Relaxed structures: amorphous Al33Si24Zr22B21 oxynitride with 45% N

A learned potential made each cell by melting and quenching, and DFT then relaxed it at 0 K.

A cell of the glass, with its volume free (Al13B9N26O32Si10Zr9), relaxed in r2SCAN+rVV10:
99
Lattice="10.5757 0 0 0 10.5757 0 0 0 10.5757" pbc="T T T"
O 5.257 4.384 0.122
Al 8.848 8.996 0.07
Si 8.505 3.244 0.227
N 2.476 8.688 0.19
Al 5.465 2.407 0.305
O 1.185 2.933 0.263
O 5.05 9.543 0.258
N 0.112 5.563 0.513
Si 6.571 10.118 0.474
N 7.961 4.877 0.569
Al 3.651 4.952 0.618
N 10.551 9.344 0.608
Si 9.076 6.155 0.702
O 6.336 1.025 0.937
Si 3.628 9.574 1.088
Zr 1.415 7.228 1.3
N 2.672 0.475 1.455
N 9.279 2.545 1.482
O 7.524 9.17 1.542
O 3.532 6.398 1.739
N 2.804 3.818 1.895
Zr 0.578 3.911 2.05
Al 0.842 10.146 2.047
O 5.001 2.493 2.135
O 9.09 6.897 2.228
O 4.064 8.996 2.571
O 5.635 4.671 2.692
Al 7.772 7.987 2.855
O 1.066 8.533 2.883
Zr 3.11 2.024 2.952
N 1.102 5.809 2.953
Al 4.505 7.372 3.014
N 10.574 0.811 3.126
Si 9.253 1.972 3.058
B 5.204 3.43 3.116
N 6.327 6.947 3.432
B 6.473 5.442 3.475
O 9.863 3.358 3.83
Zr 2.862 5.015 3.763
O 7.91 1.851 3.956
O 1.698 3.151 3.994
Zr 10.522 7.114 4.042
O 2.15 0.53 4.249
B 0.747 0.881 4.338
N 4.511 3.194 4.365
N 8.735 8.424 4.361
N 3.739 6.661 4.525
N 7.192 4.892 4.553
Al 7.807 3.255 5.055
O 10.022 5.51 5.118
Al 6.807 6.464 5.349
N 0.234 1.389 5.572
B 8.507 8.011 5.604
Zr 0.431 3.525 5.698
O 1.958 4.949 5.689
Zr 3.44 10.298 5.707
O 4.463 8.688 5.944
Si 4.939 2.805 5.994
O 0.942 7.525 5.954
Si 4.079 7.122 6.096
N 4.785 1.096 6.325
N 6.639 2.578 6.385
O 8.943 3.697 6.529
N 8.163 7.082 6.526
O 9.971 9.819 6.506
B 10.245 0.57 6.558
O 5.542 6.502 6.57
B 6.185 1.152 6.716
Al 9.228 5.565 6.702
Si 1.505 6.143 6.745
O 2.091 9.964 6.947
O 4.196 3.666 7.131
Al 0.742 8.901 7.096
N 2.997 6.651 7.384
N 7.085 0.457 7.548
N 0.239 5.456 7.627
O 10.067 1.234 7.846
Zr 8.107 2.235 8.028
N 1.492 2.731 8.048
O 6.47 8.693 8.1
Al 6.12 7.024 8.235
B 0.863 1.482 8.441
B 7.059 9.856 8.423
Al 3.24 3.331 8.523
O 6.959 5.526 8.667
B 3.506 6.17 8.688
O 0.624 8.453 8.744
O 4.652 6.703 9.167
N 1.375 0.523 9.371
O 9.441 3.308 9.412
Zr 0.677 4.363 9.357
N 2.835 5.048 9.442
N 7.664 10.042 9.742
N 7.031 2.91 9.817
O 3.874 2.263 9.899
Si 1.138 9.468 9.905
Si 6.713 4.655 9.984
O 8.644 7.317 10.264
Al 2.305 1.571 10.544

A cell of the glass, with its volume free (Al14B8N26O32Si10Zr9), relaxed in r2SCAN+rVV10:
99
Lattice="10.4339 0 0 0 10.4339 0 0 0 10.4339" pbc="T T T"
N 1.665 8.516 0.215
Zr 8.928 0.534 0.264
O 6.842 0.832 0.294
O 4.462 2.031 0.343
N 7.051 4.42 0.336
O 4.817 6.106 0.252
N 1.957 0.653 0.654
B 1.223 9.858 0.659
Zr 3.94 8.162 1.149
N 10.312 9.679 1.347
O 10.347 6.648 1.509
O 4.854 9.978 1.523
Si 6.256 0.275 1.722
Zr 6.149 5.503 1.74
N 9.47 4.09 1.814
O 9.012 1.508 1.991
Al 4.632 2.501 2.041
B 0.323 3.867 2.106
O 4.452 4.243 2.126
O 2.797 6.569 2.075
N 8.034 6.867 2.169
O 7.346 9.622 2.296
O 5.599 7.553 2.355
Al 2.418 0.588 2.473
N 1.572 3.658 2.464
B 9.363 6.49 2.515
O 6.22 1.707 2.58
Al 2.922 4.914 2.626
O 2.618 9.229 2.619
Zr 1.26 7.777 2.812
Si 7.082 8.074 2.917
Al 9.889 0.305 2.987
Zr 8.156 2.989 3.085
N 3.592 1.747 3.403
O 6.713 4.484 3.43
N 1.043 1.03 3.745
O 10.034 6.397 3.743
O 0.102 9.156 3.947
Al 2.037 2.709 4.124
O 8.842 1.237 4.342
O 2.774 4.661 4.392
O 4.533 9.479 4.53
N 7.203 8.24 4.576
N 2.477 7.33 4.723
Al 4.499 0.858 4.75
N 8.814 4.024 4.849
Si 0.834 10.244 4.981
Al 6.99 4.994 5.14
Al 9.711 5.567 5.281
Si 3.398 8.587 5.364
O 6.118 0.609 5.53
Si 2.409 5.826 5.492
O 5.551 5.852 5.594
B 9.329 1.171 5.656
Al 6.107 9.23 5.714
B 7.77 7.667 5.751
N 2.298 9.872 5.775
O 1.82 2.763 5.935
B 8.249 3.189 5.85
O 6.845 3.268 5.965
N 10.043 0.034 6.147
O 0.855 5.474 6.105
N 8.201 6.286 6.084
O 4.164 1.801 6.325
N 9.021 2.226 6.561
N 4.635 8.245 6.694
Al 6.01 1.854 6.887
Si 4.811 6.408 6.901
N 3.272 5.712 6.965
N 7.491 8.46 6.97
Si 2.716 2.09 7.089
B 2.104 9.975 7.206
O 1.915 0.786 7.744
Zr 8.733 10.043 7.791
Al 7.612 6.795 7.859
O 6.935 0.744 8.003
N 2.479 8.845 7.996
Zr 1.688 4.837 8.098
Si 9.312 2.701 8.189
Si 4.158 9.099 8.325
O 5.59 2.794 8.427
N 5.833 6.052 8.35
O 2.792 2.891 8.531
N 8.136 3.882 8.474
O 10.397 8.639 8.57
N 4.316 0.26 8.798
O 0.107 3.696 8.752
N 9.539 1.254 9.011
Al 6.423 4.206 9.006
Si 1.472 7.997 9.004
N 1.135 6.343 9.191
Al 5.727 1.248 9.392
O 8.529 6.58 9.365
B 5.129 6.741 9.508
N 4.661 8.066 9.537
Al 3.098 1.33 9.794
O 8.299 9.271 9.78
Zr 9.006 4.741 10.15
Zr 9.719 7.965 10.427

A cell of the glass, with its volume free (Al14B9N27O32Si10Zr9), relaxed in r2SCAN+rVV10:
101
Lattice="10.5281 0 0 0 10.5281 0 0 0 10.5281" pbc="T T T"
Zr 1.437 8.761 0.145
N 4.923 4.434 0.153
N 3.947 6.971 0.239
O 7.572 8.012 0.24
Si 6.424 9.225 0.188
O 10.522 10.19 0.199
O 4.655 1.203 0.319
Zr 6.581 2.651 0.388
N 10.056 7.699 0.613
O 7.091 0.091 0.705
Si 10.176 2.507 0.725
N 7.405 4.466 0.651
N 8.586 1.876 0.795
Zr 6.185 6.111 0.785
N 10.133 4.132 1.242
B 3.964 8.11 1.163
B 8.277 0.592 1.308
N 5.395 8.58 1.395
B 4.462 1.439 1.637
Al 1.183 4.946 1.583
O 0.764 1.854 1.693
N 2.81 8.691 1.744
Si 8.611 4.56 1.82
O 5.288 2.425 2.211
Si 9.801 7.197 2.196
N 8.412 6.186 2.31
O 2.779 4.738 2.367
O 8.767 10.49 2.413
O 3.545 0.959 2.531
O 0.607 6.301 2.632
B 5.778 8.759 2.802
N 5.391 6.184 2.902
O 8.118 3.553 3.085
Al 3.031 9.877 3.194
Al 0.758 1.609 3.359
Al 3.501 6.013 3.371
Al 7.207 6.709 3.528
N 7.048 8.537 3.483
N 9.752 8.22 3.62
O 4.724 9.055 3.593
Zr 3.761 2.985 3.69
Si 8.522 9.433 3.653
O 1.3 10.525 3.78
B 5.512 5.293 4.037
O 1.89 2.779 4.148
B 7.486 3.77 4.246
O 2.537 7.085 4.35
O 10.074 2.149 4.486
N 4.3 4.786 4.61
N 6.887 5.152 4.553
Zr 0.62 7.19 4.807
O 3.281 10.001 5.015
O 8.501 10.379 4.968
Al 8.693 1.534 5.33
O 10.325 5.066 5.286
N 7.366 2.869 5.397
O 4.334 2.122 5.486
Al 1.679 10.39 5.522
Zr 4.749 8.791 5.688
Zr 0.634 3.2 6.067
Al 7.057 4.563 6.277
N 1.121 8.951 6.421
O 1.825 1.359 6.464
Al 3.992 5.102 6.49
N 4.468 6.907 6.524
O 5.722 10.402 6.588
O 10.238 7.025 6.683
Si 3.249 2.172 6.767
N 2.617 3.766 6.818
O 9.545 1.844 6.907
Si 9.796 5.47 6.884
Zr 6.046 1.928 7.121
O 5.513 4.234 7.055
O 6.785 8.266 7.135
N 8.17 5.502 7.227
O 3.468 9.151 7.418
B 2.12 8.714 7.47
B 9.153 0.805 7.764
N 0.252 4.462 7.759
Al 10.487 8.365 7.849
Si 6.668 9.752 7.814
N 7.749 0.535 7.855
N 4.209 1.68 8.038
Al 7.605 6.984 8.094
O 10.227 0.043 8.266
Al 1.893 4.594 8.452
Zr 4.189 7.466 8.48
N 3.612 5.37 8.61
N 1.718 7.963 8.646
N 8.979 7.984 8.829
O 6.497 2.973 8.907
Al 5.47 4.536 8.861
O 6.187 6.285 9.035
N 5.582 9.507 9.227
Al 3.97 0.433 9.356
N 2.243 0.012 9.647
Si 0.676 0.588 9.576
O 0.294 2.176 9.745
B 8.97 7.929 10.234
O 1.939 4.873 10.413
Si 3.541 5.352 10.367

A cell of the glass, with its volume free (Al13B9N26O32Si10Zr9), relaxed in r2SCAN+rVV10:
99
Lattice="10.4092 0 0 0 10.4092 0 0 0 10.4092" pbc="T T T"
N 2.894 8.965 0.056
O 5.941 0.374 0.222
Si 4.816 1.631 0.153
B 8.512 6.684 0.284
Al 3.17 5.935 0.418
N 0.505 0.756 0.496
Al 5.32 4.354 0.541
N 9.543 7.613 0.517
N 3.192 1.504 0.808
Zr 8.766 0.242 0.979
Al 5.893 9.221 1.05
N 8.39 2.241 1.312
O 8.373 5.678 1.314
N 5.31 2.698 1.476
O 4.705 5.702 1.479
B 3.024 9.089 1.468
Zr 0.467 6.203 1.666
O 2.506 6.56 1.965
N 4.335 9.047 2.118
O 1.86 9.144 2.249
O 7.31 9.339 2.156
Zr 0.36 2.043 2.327
N 0.437 4.176 2.423
Al 6.957 2.494 2.46
Al 3.696 1.952 2.575
Si 7.661 5.614 2.776
O 9.663 0.354 2.859
O 6.86 4.203 3.026
Zr 4.368 6.884 3.171
N 6.728 6.904 3.255
B 4.753 9.83 3.286
N 0.204 7.241 3.514
N 4.624 0.759 3.597
Si 7.105 8.519 3.62
N 1.966 1.653 3.686
Si 1.483 8.345 3.652
Si 10.123 4.19 3.946
O 7.266 1.528 3.989
O 3.454 3.405 3.97
N 8.797 5.3 4.049
O 5.582 8.985 4.072
O 2.861 7.718 4.245
O 9.737 2.657 4.263
B 2.347 2.725 4.577
N 4.771 5.363 4.676
O 0.892 9.453 4.664
Zr 9.161 0.428 4.786
B 4.503 3.966 4.774
Si 9.832 6.504 4.811
N 8.222 8.95 4.823
Al 5.751 1.317 4.962
Al 1.969 0.331 5.121
O 0.523 5.177 5.139
Zr 6.891 4.573 5.306
N 5.379 3.095 5.535
O 0.506 0.981 5.947
N 1.817 3.046 5.886
B 8.263 8.203 6.12
N 9.011 6.957 6.223
O 4.725 7.921 6.164
N 3.296 0.084 6.293
O 5.901 0.108 6.265
Al 4.659 6.247 6.29
B 0.739 2.241 6.42
Si 4.623 9.46 6.529
O 8.286 0.984 6.642
Al 1.681 4.803 6.552
N 7.93 3.771 6.931
O 6.24 5.661 6.965
N 3.368 5.311 7.199
O 7.62 8.679 7.223
Si 8.685 2.348 7.444
O 10.301 2.652 7.419
O 0.458 5.266 7.741
Zr 8.56 5.586 7.937
Al 3.625 0.683 8.012
Zr 5.403 3.761 8.15
N 4.718 9.515 8.281
Zr 7.041 10.241 8.28
B 3.593 5.618 8.575
N 4.755 1.899 8.831
O 2.074 0.636 8.868
O 8.144 1.843 8.917
O 0.161 8.739 8.995
O 3.473 6.944 9.112
Al 0.654 4.486 9.301
O 9.347 4.303 9.531
O 7.886 6.585 9.489
Si 4.193 8.413 9.471
N 4.011 4.695 9.571
O 1.511 3.081 9.696
N 6.61 4.062 9.704
N 8.352 9.51 9.719
B 9.467 8.566 9.791
Al 1.318 9.674 9.833
Si 1.836 1.628 10.2
Al 8.125 3.181 10.155
O 5.527 8.016 10.293
O 1.44 5.645 10.353

A cell of the glass, with its volume free (Al14B8N26O32Si10Zr9), relaxed in r2SCAN+rVV10:
99
Lattice="10.3357 0 0 0 10.3357 0 0 0 10.3357" pbc="T T T"
Si 3.33 3.572 0.059
O 4.686 8.017 0.095
B 6.292 3.378 0.187
N 2.557 9.319 0.331
N 4.969 3.906 0.566
B 3.47 8.2 0.661
N 7.079 2.367 0.892
N 10.132 2.589 0.86
Al 6.144 0.813 0.984
Si 0.53 4.225 0.96
Al 3.024 0.624 1.242
N 2.184 4.083 1.176
O 7.364 9.898 1.286
O 7.94 4.917 1.412
O 2.897 7.243 1.456
O 0.043 9.95 1.563
Al 6.802 6.249 1.793
Al 1.41 8.416 1.789
Al 8.874 8.87 1.845
Si 0.133 1.262 1.944
N 4.634 0.654 2.114
O 0.016 7.372 2.076
Al 4.945 4.122 2.382
O 1.77 1.142 2.453
N 0.06 4.802 2.491
O 7.663 7.608 2.485
Zr 8.26 3.318 2.665
N 5.355 5.817 2.826
B 10.152 6.195 2.903
O 5.009 8.674 3.005
B 5.173 9.976 2.989
N 9.315 1.565 3.139
O 3.517 3.342 3.119
Al 1.941 4.323 3.065
O 2.238 8.901 3.26
N 6.168 3.183 3.484
Zr 3.859 7.114 3.633
O 8.962 9.326 3.719
O 5.975 0.246 4.008
N 2.208 5.923 4.025
Al 1.923 0.04 4.061
N 9.49 6.475 4.15
Zr 4.623 2.085 4.223
Al 8.17 7.777 4.212
Si 9.349 0.448 4.436
O 8.25 4.311 4.49
O 1.349 3.677 4.788
B 8.631 5.582 4.795
Zr 6.043 4.749 5.026
O 3.307 0.526 5.104
N 0.577 0.563 5.068
O 4.789 6.342 5.311
Si 1.629 5.238 5.437
O 7.036 8.513 5.419
Si 6.659 10.098 5.42
O 7.572 6.272 5.499
N 8.072 0.698 5.587
O 4.317 3.434 5.644
Al 0.798 2.252 5.782
O 3.531 8.402 5.87
Si 3.772 9.914 6.427
O 0.528 5.747 6.533
N 5.439 0.056 6.588
O 2.877 5.317 6.623
B 8.366 1.6 6.687
N 9.55 2.354 6.68
O 6.682 3.957 6.699
Al 3.881 6.902 6.78
Al 7.126 7.373 7.046
Al 3.337 3.587 7.312
N 1.454 3.089 7.401
B 0.015 3.043 7.658
O 5.439 6.699 7.719
N 7.372 1.576 7.822
Si 6.283 2.996 7.909
O 8.326 6.455 7.987
N 3.03 10.142 7.957
Si 6.42 0.112 8.057
N 4.676 2.527 8.061
N 7.171 8.941 8.102
Zr 1.44 5.644 8.367
N 2.775 7.307 8.458
O 9.592 3.609 8.708
Al 4.046 1.069 8.899
O 0.574 8.81 8.928
Si 2.227 8.919 8.887
N 3.184 4.601 9.031
N 6.931 3.81 9.294
O 9.361 0.25 9.4
Zr 4.736 6.11 9.54
B 9.745 9.284 9.527
N 5.613 0.264 9.584
Zr 8.347 5.416 9.561
Zr 8.638 2.087 9.698
O 0.18 5.364 10.094
Zr 6.799 8.599 10.053
O 3.14 1.856 10.27
N 6.656 6.534 10.291
O 8.979 8.394 10.313

A cell of the glass, with its volume free (Al13B9N26O32Si10Zr9), relaxed in r2SCAN+rVV10:
99
Lattice="10.7754 0 0 0 10.7754 0 0 0 10.7754" pbc="T T T"
Zr 7.896 10.106 0.066
N 6.891 8.259 0.242
Al 3.253 6.348 0.375
N 1.433 6.706 0.536
Al 2.946 1.432 0.558
O 9.461 6.319 0.865
N 4.472 2.418 1.004
Si 4.489 4.081 1.126
B 6.957 3.92 1.222
O 4.384 7.582 1.206
Si 5.756 8.53 1.43
O 5.657 10.198 1.541
N 1.465 2.137 1.594
Al 0.047 3.431 1.578
Si 0.129 6.548 1.56
O 5.9 4.67 1.81
O 8.842 10.03 1.799
O 7.382 2.825 1.929
N 3.374 5.087 1.96
Al 5.056 1.006 2.193
N 3.208 0.631 2.31
B 0.368 1.24 2.312
O 10.729 8.009 2.3
N 0.4 5.052 2.606
N 0.544 10.608 2.602
B 2.468 1.879 2.653
N 10.109 2.117 2.727
Si 10.046 9.434 2.682
N 6.202 7.828 2.978
Zr 4.348 6.51 3.216
Al 2.208 4.566 3.283
O 2.811 7.913 3.324
Zr 2.313 9.88 3.348
B 7.297 7.227 3.45
Zr 8.294 2.161 3.556
N 2.667 2.73 3.792
N 5.474 1.396 3.987
N 8.179 6.382 3.993
O 9.518 9.173 4.183
Zr 10.047 5.395 4.477
O 5.432 5.344 4.642
N 2.868 5.606 4.631
O 8.106 0.564 4.739
Si 3.998 1.897 4.698
O 0.385 7.061 4.843
N 8.369 3.754 4.929
Al 7.127 5.22 4.974
N 2.937 0.512 5.123
Al 2.229 7.332 5.052
O 1.837 9.219 5.279
Al 6.496 0.696 5.421
O 4.168 7.892 5.45
O 0.373 3.873 5.677
Al 4.089 4.798 5.731
B 4.975 8.823 5.682
Zr 1.462 2.156 5.846
O 0.01 0.887 5.875
Zr 9.588 10.085 5.873
N 4.157 2.965 6.042
N 5.897 9.755 5.951
B 2.488 10.229 6.023
B 0.181 7.16 6.341
Si 7.843 3.451 6.592
O 10.056 5.99 6.553
N 6.772 2.099 6.691
B 6.959 9.059 6.696
N 7.154 5.021 6.809
O 6.867 7.687 6.808
N 1.688 7.046 6.853
N 10.458 8.485 6.959
O 7.992 9.811 7.108
Al 10.614 4.501 7.305
Si 5.208 2.403 7.351
N 2.482 10.084 7.44
O 3.821 5.363 7.463
O 1.998 1.936 7.717
O 9.163 3.429 7.705
Si 7.299 6.412 7.767
Al 1.427 8.636 7.761
O 4.504 1.03 7.892
Si 2.346 5.991 8.006
Si 2.942 0.719 8.296
O 1.247 4.803 8.259
O 5.405 3.404 8.572
Al 9.71 8.188 8.645
N 8.648 6.717 8.757
Al 4.954 5.016 8.86
O 6.144 6.271 8.945
O 0.647 8.103 9.333
N 2.781 6.919 9.358
O 9.204 9.525 9.608
Zr 8.535 2.936 9.793
O 2.749 0.578 9.882
B 1.529 7.267 10.026
O 7.724 1.243 10.223
O 4.263 4.94 10.471
Zr 7.776 6.431 10.573
N 7.415 4.334 10.733
O 10.157 3.306 10.763
